Relaxed structures from a DFT study of Rh(EtCp)(chd) adsorbed on Rh(111) precovered with 10.2 H per nm²

They can include metastable forms and reference structures, such as a clean host or a free molecule. Learned potentials proposed many of the starting structures, and made any amorphous part.

A slab (C13H33Rh101), relaxed in rev-vdW-DF2 with the first 50 atoms held:
147
Lattice="13.4753 0 0 -6.7377 11.67 0 0 0 27.5" pbc="T T F"
Rh 0 1.556 6
Rh 2.695 1.556 6
Rh 5.39 1.556 6
Rh 8.085 1.556 6
Rh 10.78 1.556 6
Rh -1.347 3.89 6
Rh 1.348 3.89 6
Rh 4.043 3.89 6
Rh 6.738 3.89 6
Rh 9.433 3.89 6
Rh -2.695 6.224 6
Rh 0 6.224 6
Rh 2.695 6.224 6
Rh 5.39 6.224 6
Rh 8.085 6.224 6
Rh -4.043 8.558 6
Rh -1.347 8.558 6
Rh 1.348 8.558 6
Rh 4.043 8.558 6
Rh 6.738 8.558 6
Rh -5.39 10.892 6
Rh -2.695 10.892 6
Rh 0 10.892 6
Rh 2.695 10.892 6
Rh 5.39 10.892 6
Rh 1.348 0.778 8.2
Rh 4.043 0.778 8.2
Rh 6.738 0.778 8.2
Rh 9.433 0.778 8.2
Rh 12.128 0.778 8.2
Rh 0 3.112 8.2
Rh 2.695 3.112 8.2
Rh 5.39 3.112 8.2
Rh 8.085 3.112 8.2
Rh 10.78 3.112 8.2
Rh -1.347 5.446 8.2
Rh 1.348 5.446 8.2
Rh 4.043 5.446 8.2
Rh 6.738 5.446 8.2
Rh 9.433 5.446 8.2
Rh -2.695 7.78 8.2
Rh 0 7.78 8.2
Rh 2.695 7.78 8.2
Rh 5.39 7.78 8.2
Rh 8.085 7.78 8.2
Rh -4.043 10.114 8.2
Rh -1.347 10.114 8.2
Rh 1.348 10.114 8.2
Rh 4.043 10.114 8.2
Rh 6.738 10.114 8.2
Rh 0.002 0.004 10.365
Rh 2.698 0.002 10.364
Rh 5.391 0.001 10.368
Rh 8.083 0.003 10.371
Rh 10.777 0.004 10.362
Rh 1.345 2.333 10.37
Rh 4.043 2.333 10.363
Rh 6.74 2.332 10.371
Rh 9.432 2.333 10.377
Rh 12.126 2.333 10.374
Rh -0.001 4.664 10.362
Rh 2.695 4.664 10.362
Rh 5.391 4.676 10.378
Rh 8.085 4.666 10.366
Rh 10.776 4.666 10.369
Rh -4.044 7.004 10.369
Rh -1.355 7.005 10.354
Rh 1.349 7 10.354
Rh 4.042 7.007 10.367
Rh 6.737 6.996 10.359
Rh -2.698 9.338 10.369
Rh -0.004 9.341 10.361
Rh 2.706 9.333 10.381
Rh 5.383 9.337 10.36
Rh 8.084 9.333 10.369
Rh 2.702 6.25 12.533
Rh -0.023 6.253 12.538
Rh 1.344 8.535 12.528
Rh 6.724 8.59 12.515
Rh 5.387 10.871 12.527
Rh -0.005 1.549 12.611
Rh 2.717 1.547 12.572
Rh 5.358 1.548 12.578
Rh 10.776 1.543 12.611
Rh 8.072 1.559 12.609
Rh -1.35 3.923 12.569
Rh 1.339 3.907 12.603
Rh 4.039 3.906 12.562
Rh 6.725 3.926 12.572
Rh 9.428 3.91 12.6
Rh -2.663 6.222 12.57
Rh 5.361 6.22 12.576
Rh 8.046 6.222 12.568
Rh -1.325 8.534 12.57
Rh -4.053 8.565 12.613
Rh -5.403 10.893 12.572
Rh -2.703 10.923 12.578
Rh -0.015 10.884 12.607
Rh 2.712 10.876 12.564
Rh 4.04 8.571 12.653
H 1.319 5.468 13.52
H 8.062 7.774 13.544
H 1.361 10.083 13.538
H 12.127 0.743 13.568
H 1.351 0.768 13.565
H 6.706 0.773 13.573
H 9.428 0.765 13.572
H -0.01 3.137 13.567
H 2.705 3.133 13.555
H 8.07 3.141 13.565
H 10.781 3.134 13.558
H 5.373 3.151 13.555
H 9.423 5.457 13.551
H -2.663 7.766 13.564
H -4.067 10.125 13.57
H -1.347 10.106 13.561
C 5.097 8.062 14.704
C 5.134 6.606 14.843
H 5.987 8.701 14.756
H 6.053 6.022 14.959
H 0.938 7.574 14.956
C 3.767 8.496 15.104
H 3.453 9.529 15.245
C 3.823 6.189 15.324
H 3.533 5.156 15.502
C 2.982 7.332 15.478
H 1.09 5.236 15.841
C 1.538 7.371 15.872
C 1.025 6.093 16.529
H 1.372 8.244 16.526
H -0.031 6.204 16.812
Rh 4.649 7.469 16.949
H 1.604 5.849 17.434
H 5.571 5.213 18.337
H 7.097 7.226 18.347
H 5.925 9.514 18.436
H 3.399 9.443 18.485
C 5.142 6.187 18.593
C 6.028 7.312 18.551
C 5.377 8.584 18.595
C 3.946 8.513 18.674
H 3.27 5.37 19.236
H 2.209 7.428 19.294
C 3.97 6.158 19.552
C 3.263 7.526 19.595
H 4.328 5.864 20.556
H 3.249 7.936 20.622

A slab (C13H33Rh101), relaxed in rev-vdW-DF2 with the first 50 atoms held:
147
Lattice="13.4753 0 0 -6.7377 11.67 0 0 0 27.5" pbc="T T F"
Rh 0 1.556 6
Rh 2.695 1.556 6
Rh 5.39 1.556 6
Rh 8.085 1.556 6
Rh 10.78 1.556 6
Rh -1.347 3.89 6
Rh 1.348 3.89 6
Rh 4.043 3.89 6
Rh 6.738 3.89 6
Rh 9.433 3.89 6
Rh -2.695 6.224 6
Rh 0 6.224 6
Rh 2.695 6.224 6
Rh 5.39 6.224 6
Rh 8.085 6.224 6
Rh -4.043 8.558 6
Rh -1.347 8.558 6
Rh 1.348 8.558 6
Rh 4.043 8.558 6
Rh 6.738 8.558 6
Rh -5.39 10.892 6
Rh -2.695 10.892 6
Rh 0 10.892 6
Rh 2.695 10.892 6
Rh 5.39 10.892 6
Rh 1.348 0.778 8.2
Rh 4.043 0.778 8.2
Rh 6.738 0.778 8.2
Rh 9.433 0.778 8.2
Rh 12.128 0.778 8.2
Rh 0 3.112 8.2
Rh 2.695 3.112 8.2
Rh 5.39 3.112 8.2
Rh 8.085 3.112 8.2
Rh 10.78 3.112 8.2
Rh -1.347 5.446 8.2
Rh 1.348 5.446 8.2
Rh 4.043 5.446 8.2
Rh 6.738 5.446 8.2
Rh 9.433 5.446 8.2
Rh -2.695 7.78 8.2
Rh 0 7.78 8.2
Rh 2.695 7.78 8.2
Rh 5.39 7.78 8.2
Rh 8.085 7.78 8.2
Rh -4.043 10.114 8.2
Rh -1.347 10.114 8.2
Rh 1.348 10.114 8.2
Rh 4.043 10.114 8.2
Rh 6.738 10.114 8.2
Rh 5.391 4.667 10.343
Rh 2.694 0.006 10.377
Rh 8.085 -0.001 10.379
Rh 10.776 0 10.375
Rh 1.342 2.334 10.363
Rh 4.036 2.326 10.353
Rh 6.741 2.33 10.365
Rh 9.432 2.333 10.377
Rh 12.12 2.336 10.36
Rh -2.698 4.673 10.372
Rh -0.001 4.667 10.375
Rh 2.685 4.664 10.354
Rh 8.094 4.671 10.364
Rh -4.036 7.006 10.376
Rh -1.352 7.006 10.375
Rh 1.339 7.006 10.363
Rh 4.038 7.004 10.356
Rh 6.745 7.008 10.356
Rh -5.384 9.336 10.37
Rh -2.695 9.333 10.376
Rh -0.001 9.337 10.379
Rh 2.691 9.339 10.374
Rh 5.388 9.34 10.365
Rh -1.347 11.663 10.367
Rh 6.736 11.666 10.36
Rh 0.014 1.567 12.513
Rh 5.356 1.586 12.538
Rh 4.062 3.904 12.492
Rh 6.692 3.917 12.541
Rh 2.707 6.191 12.534
Rh 5.386 6.211 12.511
Rh 2.703 1.587 12.588
Rh 8.061 1.574 12.612
Rh 10.788 1.569 12.605
Rh -1.324 3.882 12.564
Rh 1.355 3.892 12.592
Rh 9.41 3.905 12.606
Rh -2.701 6.226 12.613
Rh 0.025 6.201 12.567
Rh 8.037 6.217 12.574
Rh 1.349 8.54 12.611
Rh 4.065 8.52 12.572
Rh 6.705 8.529 12.569
Rh -4.056 8.566 12.616
Rh -1.356 8.559 12.612
Rh -5.39 10.931 12.569
Rh -2.71 10.935 12.571
Rh -0.02 10.906 12.608
Rh 2.691 10.89 12.602
Rh 5.399 10.884 12.601
H 6.691 0.807 13.567
H 9.429 0.787 13.568
H 12.158 0.79 13.554
H 8.037 3.144 13.565
H 10.795 3.12 13.564
H -1.306 5.416 13.565
H 9.398 5.451 13.572
H 2.719 7.734 13.55
H -2.708 7.785 13.59
H 0.013 7.76 13.572
H 8.034 7.764 13.568
H -1.366 10.141 13.571
H 1.339 10.113 13.571
H 4.055 10.09 13.557
H 6.735 10.115 13.551
H -4.059 10.174 13.567
C 2.48 2.221 14.809
C 1.516 3.326 14.82
H 2.191 1.166 14.913
H 0.437 3.179 14.916
H 5.271 5.355 14.885
C 3.739 2.766 15.287
C 2.22 4.497 15.321
H 4.667 2.202 15.382
H 1.772 5.481 15.443
C 3.61 4.184 15.504
C 4.723 5.132 15.832
H 3.634 7.016 15.767
H 5.458 4.615 16.473
C 4.276 6.449 16.459
H 5.147 7.08 16.684
Rh 2.397 3.08 17.015
H 3.715 6.281 17.39
H 1.892 0.717 18.484
H 4.266 1.55 18.455
H 0.063 2.524 18.495
H 0.876 4.915 18.537
C 2.131 1.767 18.66
C 3.47 2.266 18.686
C 1.111 2.776 18.668
C 1.597 4.116 18.735
H 4.782 3.888 19.151
H 3.113 5.473 19.428
C 3.871 3.428 19.567
C 2.738 4.467 19.667
H 4.152 3.049 20.568
H 2.348 4.525 20.7

A slab (C13H33Rh101), relaxed in rev-vdW-DF2 with the first 50 atoms held:
147
Lattice="13.4753 0 0 -6.7377 11.67 0 0 0 27.5" pbc="T T F"
Rh 0 1.556 6
Rh 2.695 1.556 6
Rh 5.39 1.556 6
Rh 8.085 1.556 6
Rh 10.78 1.556 6
Rh -1.347 3.89 6
Rh 1.348 3.89 6
Rh 4.043 3.89 6
Rh 6.738 3.89 6
Rh 9.433 3.89 6
Rh -2.695 6.224 6
Rh 0 6.224 6
Rh 2.695 6.224 6
Rh 5.39 6.224 6
Rh 8.085 6.224 6
Rh -4.043 8.558 6
Rh -1.347 8.558 6
Rh 1.348 8.558 6
Rh 4.043 8.558 6
Rh 6.738 8.558 6
Rh -5.39 10.892 6
Rh -2.695 10.892 6
Rh 0 10.892 6
Rh 2.695 10.892 6
Rh 5.39 10.892 6
Rh 1.348 0.778 8.2
Rh 4.043 0.778 8.2
Rh 6.738 0.778 8.2
Rh 9.433 0.778 8.2
Rh 12.128 0.778 8.2
Rh 0 3.112 8.2
Rh 2.695 3.112 8.2
Rh 5.39 3.112 8.2
Rh 8.085 3.112 8.2
Rh 10.78 3.112 8.2
Rh -1.347 5.446 8.2
Rh 1.348 5.446 8.2
Rh 4.043 5.446 8.2
Rh 6.738 5.446 8.2
Rh 9.433 5.446 8.2
Rh -2.695 7.78 8.2
Rh 0 7.78 8.2
Rh 2.695 7.78 8.2
Rh 5.39 7.78 8.2
Rh 8.085 7.78 8.2
Rh -4.043 10.114 8.2
Rh -1.347 10.114 8.2
Rh 1.348 10.114 8.2
Rh 4.043 10.114 8.2
Rh 6.738 10.114 8.2
Rh 0.002 0.002 10.362
Rh 2.697 -0.001 10.365
Rh 5.39 -0.001 10.37
Rh 8.081 0.003 10.365
Rh 10.778 0.003 10.363
Rh 1.347 2.333 10.363
Rh 4.044 2.334 10.364
Rh 6.736 2.334 10.37
Rh 9.43 2.337 10.367
Rh 12.125 2.336 10.366
Rh -0.003 4.668 10.363
Rh 2.697 4.665 10.359
Rh 5.392 4.676 10.381
Rh 8.086 4.667 10.367
Rh 10.777 4.67 10.374
Rh -4.042 7.003 10.374
Rh -1.354 7.004 10.366
Rh 1.347 7.002 10.356
Rh 4.048 7.001 10.36
Rh 6.736 6.996 10.372
Rh -5.389 9.334 10.368
Rh -2.698 9.336 10.372
Rh -0.006 9.339 10.363
Rh 2.698 9.335 10.369
Rh 5.39 9.338 10.353
Rh 2.709 6.256 12.527
Rh 1.34 8.533 12.544
Rh 6.711 8.579 12.529
Rh 2.705 1.55 12.573
Rh 5.358 1.549 12.58
Rh 8.103 1.542 12.573
Rh 10.76 1.547 12.574
Rh -0.007 1.582 12.575
Rh -1.322 3.876 12.572
Rh 1.324 3.883 12.57
Rh 4.036 3.908 12.562
Rh 6.724 3.918 12.573
Rh 9.418 3.888 12.605
Rh -2.691 6.233 12.606
Rh 5.36 6.234 12.62
Rh 8.045 6.218 12.566
Rh 0.008 6.255 12.57
Rh -1.326 8.549 12.574
Rh 4.034 8.541 12.554
Rh -4.057 8.571 12.616
Rh -5.414 10.891 12.573
Rh -2.705 10.928 12.578
Rh -0.002 10.891 12.606
Rh 2.689 10.912 12.574
Rh 5.404 10.879 12.561
H 12.124 0.769 13.545
H 2.682 3.118 13.546
H 1.35 5.451 13.509
H 8.054 7.78 13.545
H 4.051 10.15 13.526
H 1.335 0.784 13.551
H 6.732 0.773 13.561
H 5.372 3.14 13.555
H 8.081 3.12 13.563
H 10.784 3.101 13.556
H -1.326 5.45 13.556
H 9.402 5.449 13.56
H -2.68 7.782 13.572
H -4.071 10.136 13.57
H -1.349 10.12 13.56
H 1.36 10.094 13.556
H 6.191 5.708 14.942
C 5.277 6.312 14.933
H 6.123 8.409 15.074
H 1.119 7.244 15.198
C 5.267 7.741 15.17
H 3.681 4.777 15.4
C 3.98 5.824 15.395
C 3.968 8.109 15.643
C 3.144 6.931 15.745
H 1.259 4.804 15.759
H 3.634 9.125 15.848
C 1.687 6.918 16.095
C 1.16 5.56 16.553
H 0.093 5.627 16.807
H 1.499 7.689 16.861
Rh 4.822 6.81 17.208
H 1.708 5.199 17.437
H 4.426 4.382 18.632
H 6.77 5.296 18.575
H 6.995 7.857 18.677
C 5.913 5.932 18.803
C 6.038 7.361 18.845
H 4.825 9.143 18.762
C 4.577 5.439 18.873
C 4.795 8.064 18.945
H 2.558 5.743 19.534
H 2.74 8.048 19.539
C 3.573 6.047 19.83
C 3.688 7.585 19.856
H 3.736 5.623 20.839
H 3.878 7.951 20.882

A slab (C13H33Rh101), relaxed in rev-vdW-DF2 with the first 50 atoms held:
147
Lattice="13.4753 0 0 -6.7377 11.67 0 0 0 27.5" pbc="T T F"
Rh 0 1.556 6
Rh 2.695 1.556 6
Rh 5.39 1.556 6
Rh 8.085 1.556 6
Rh 10.78 1.556 6
Rh -1.347 3.89 6
Rh 1.348 3.89 6
Rh 4.043 3.89 6
Rh 6.738 3.89 6
Rh 9.433 3.89 6
Rh -2.695 6.224 6
Rh 0 6.224 6
Rh 2.695 6.224 6
Rh 5.39 6.224 6
Rh 8.085 6.224 6
Rh -4.043 8.558 6
Rh -1.347 8.558 6
Rh 1.348 8.558 6
Rh 4.043 8.558 6
Rh 6.738 8.558 6
Rh -5.39 10.892 6
Rh -2.695 10.892 6
Rh 0 10.892 6
Rh 2.695 10.892 6
Rh 5.39 10.892 6
Rh 1.348 0.778 8.2
Rh 4.043 0.778 8.2
Rh 6.738 0.778 8.2
Rh 9.433 0.778 8.2
Rh 12.128 0.778 8.2
Rh 0 3.112 8.2
Rh 2.695 3.112 8.2
Rh 5.39 3.112 8.2
Rh 8.085 3.112 8.2
Rh 10.78 3.112 8.2
Rh -1.347 5.446 8.2
Rh 1.348 5.446 8.2
Rh 4.043 5.446 8.2
Rh 6.738 5.446 8.2
Rh 9.433 5.446 8.2
Rh -2.695 7.78 8.2
Rh 0 7.78 8.2
Rh 2.695 7.78 8.2
Rh 5.39 7.78 8.2
Rh 8.085 7.78 8.2
Rh -4.043 10.114 8.2
Rh -1.347 10.114 8.2
Rh 1.348 10.114 8.2
Rh 4.043 10.114 8.2
Rh 6.738 10.114 8.2
Rh -0.002 0.004 10.363
Rh 2.697 0.004 10.355
Rh 5.394 0.003 10.366
Rh 8.082 0.004 10.372
Rh 10.776 0.005 10.361
Rh -1.349 2.336 10.377
Rh 1.343 2.334 10.37
Rh 4.043 2.335 10.363
Rh 6.741 2.333 10.371
Rh 9.433 2.336 10.379
Rh -0.003 4.665 10.371
Rh 2.693 4.664 10.361
Rh 5.391 4.675 10.378
Rh 8.086 4.666 10.367
Rh 10.779 4.667 10.38
Rh -4.042 6.998 10.37
Rh -1.353 7.001 10.365
Rh 1.346 6.999 10.353
Rh 4.041 7.005 10.366
Rh 6.735 6.994 10.36
Rh -2.696 9.335 10.361
Rh -0.004 9.34 10.361
Rh 2.703 9.334 10.379
Rh 5.381 9.336 10.359
Rh 8.081 9.331 10.357
Rh 2.703 6.249 12.528
Rh 1.341 8.54 12.526
Rh 6.735 8.6 12.509
Rh -5.378 10.874 12.539
Rh -2.728 10.911 12.548
Rh 5.387 10.869 12.529
Rh 0.001 1.538 12.612
Rh 2.719 1.528 12.57
Rh 5.359 1.546 12.577
Rh 10.775 1.539 12.611
Rh 8.07 1.556 12.611
Rh -1.349 3.894 12.603
Rh 1.353 3.894 12.603
Rh 4.04 3.904 12.561
Rh 6.722 3.927 12.573
Rh 9.413 3.905 12.604
Rh -2.695 6.243 12.609
Rh 5.357 6.224 12.583
Rh 8.044 6.228 12.57
Rh 0.003 6.27 12.567
Rh -4.056 8.603 12.577
Rh -1.341 8.559 12.57
Rh 4.045 8.572 12.642
Rh -0.019 10.887 12.612
Rh 2.712 10.873 12.565
H 1.344 5.464 13.522
H 8.063 7.804 13.531
H 1.362 10.082 13.541
H 1.371 0.739 13.558
H 12.128 0.738 13.569
H 6.705 0.772 13.577
H 9.427 0.759 13.572
H 0.002 3.111 13.574
H 2.711 3.119 13.554
H 5.369 3.15 13.555
H 8.063 3.138 13.572
H 10.771 3.116 13.567
H -1.34 5.478 13.566
H 9.398 5.461 13.565
H -2.694 7.81 13.563
H -1.369 10.112 13.561
C 5.064 8.057 14.734
C 5.105 6.598 14.822
H 5.952 8.697 14.771
H 6.031 6.026 14.958
H 0.915 7.534 14.953
C 3.743 8.479 15.171
C 3.804 6.175 15.331
H 3.416 9.51 15.297
H 3.518 5.139 15.497
C 2.952 7.312 15.502
H 1.08 5.203 15.858
C 1.503 7.342 15.879
C 0.989 6.066 16.536
H 1.322 8.219 16.524
H -0.076 6.169 16.79
Rh 4.616 7.441 16.97
H 1.546 5.838 17.458
H 6.904 6.684 18.441
H 6.336 9.193 18.382
H 3.875 9.754 18.355
H 4.926 5.113 18.521
C 5.888 7.043 18.615
C 5.572 8.438 18.574
C 4.168 8.73 18.611
C 4.753 6.178 18.706
H 2.201 8.1 19.163
H 2.753 5.865 19.423
C 3.23 7.996 19.543
C 3.616 6.508 19.65
H 3.239 8.485 20.535
H 3.923 6.254 20.682

A slab (C13H33Rh101), relaxed in rev-vdW-DF2 with the first 50 atoms held:
147
Lattice="13.4753 0 0 -6.7377 11.67 0 0 0 27.5" pbc="T T F"
Rh 0 1.556 6
Rh 2.695 1.556 6
Rh 5.39 1.556 6
Rh 8.085 1.556 6
Rh 10.78 1.556 6
Rh -1.347 3.89 6
Rh 1.348 3.89 6
Rh 4.043 3.89 6
Rh 6.738 3.89 6
Rh 9.433 3.89 6
Rh -2.695 6.224 6
Rh 0 6.224 6
Rh 2.695 6.224 6
Rh 5.39 6.224 6
Rh 8.085 6.224 6
Rh -4.043 8.558 6
Rh -1.347 8.558 6
Rh 1.348 8.558 6
Rh 4.043 8.558 6
Rh 6.738 8.558 6
Rh -5.39 10.892 6
Rh -2.695 10.892 6
Rh 0 10.892 6
Rh 2.695 10.892 6
Rh 5.39 10.892 6
Rh 1.348 0.778 8.2
Rh 4.043 0.778 8.2
Rh 6.738 0.778 8.2
Rh 9.433 0.778 8.2
Rh 12.128 0.778 8.2
Rh 0 3.112 8.2
Rh 2.695 3.112 8.2
Rh 5.39 3.112 8.2
Rh 8.085 3.112 8.2
Rh 10.78 3.112 8.2
Rh -1.347 5.446 8.2
Rh 1.348 5.446 8.2
Rh 4.043 5.446 8.2
Rh 6.738 5.446 8.2
Rh 9.433 5.446 8.2
Rh -2.695 7.78 8.2
Rh 0 7.78 8.2
Rh 2.695 7.78 8.2
Rh 5.39 7.78 8.2
Rh 8.085 7.78 8.2
Rh -4.043 10.114 8.2
Rh -1.347 10.114 8.2
Rh 1.348 10.114 8.2
Rh 4.043 10.114 8.2
Rh 6.738 10.114 8.2
Rh 2.695 0.002 10.364
Rh 5.388 0.002 10.367
Rh 8.082 0.002 10.365
Rh 10.785 0 10.377
Rh 13.471 0 10.379
Rh -1.346 2.335 10.366
Rh 1.347 2.336 10.371
Rh 4.042 2.332 10.365
Rh 6.739 2.331 10.371
Rh 9.429 2.335 10.363
Rh -2.694 4.668 10.366
Rh 0 4.668 10.375
Rh 2.691 4.665 10.365
Rh 5.389 4.662 10.358
Rh 8.085 4.665 10.362
Rh -4.041 7.003 10.363
Rh -1.346 7.001 10.368
Rh 1.343 7 10.37
Rh 4.038 7.001 10.357
Rh 6.739 7.003 10.36
Rh -5.388 9.339 10.361
Rh -2.694 9.337 10.364
Rh -0.003 9.336 10.364
Rh 2.69 9.337 10.352
Rh 5.389 9.341 10.354
Rh 5.384 6.224 12.529
Rh 4.057 8.571 12.532
Rh 6.698 8.566 12.545
Rh 2.682 10.862 12.542
Rh 2.717 1.541 12.571
Rh 5.358 1.545 12.578
Rh -0.014 1.557 12.596
Rh 8.086 1.553 12.61
Rh 10.769 1.575 12.569
Rh -1.384 3.88 12.575
Rh 1.353 3.902 12.604
Rh 4.051 3.915 12.57
Rh 6.725 3.932 12.574
Rh 9.44 3.885 12.568
Rh -2.706 6.246 12.573
Rh -0.011 6.237 12.61
Rh 2.727 6.222 12.566
Rh 8.05 6.223 12.57
Rh -4.032 8.548 12.568
Rh -1.371 8.553 12.571
Rh 1.352 8.602 12.574
Rh 5.383 10.837 12.614
Rh -5.403 10.882 12.566
Rh -2.702 10.911 12.578
Rh 0.011 10.887 12.573
H 12.108 0.829 13.534
H 9.417 5.453 13.544
H 2.701 7.775 13.517
H 8.085 7.763 13.52
H 1.344 0.765 13.55
H 6.722 0.765 13.562
H 9.436 0.772 13.552
H -0.026 3.112 13.562
H 2.71 3.117 13.553
H 5.382 3.141 13.556
H 8.088 3.135 13.555
H -1.375 5.459 13.563
H 1.376 5.455 13.564
H -0.013 7.805 13.56
H -4.055 10.102 13.555
H -1.353 10.118 13.551
H 5.293 6.293 14.669
H 6.522 11.319 15.334
C 4.509 10.32 15.447
C 5.934 10.406 15.374
H 3.813 11.154 15.413
H 7.518 8.826 15.593
C 6.462 9.08 15.57
H 7.593 6.39 15.656
C 5.434 6.664 15.733
C 5.368 8.151 15.696
C 4.165 8.944 15.667
H 3.154 8.551 15.755
H 6.697 4.973 16.227
C 6.732 6.071 16.264
H 4.556 6.264 16.266
H 6.91 6.384 17.304
Rh 5.349 9.53 17.433
H 7.788 9.203 18.825
H 3.022 9.012 18.933
C 4.097 9.084 19.127
C 6.721 9.193 19.069
H 6.604 11.415 19.117
C 4.643 10.402 19.227
C 6.075 10.463 19.186
H 4.032 11.305 19.192
H 4.382 6.98 19.383
H 6.692 7.086 19.491
C 4.705 7.914 19.868
C 6.243 8.01 19.885
H 4.299 7.88 20.897
H 6.619 8.113 20.92
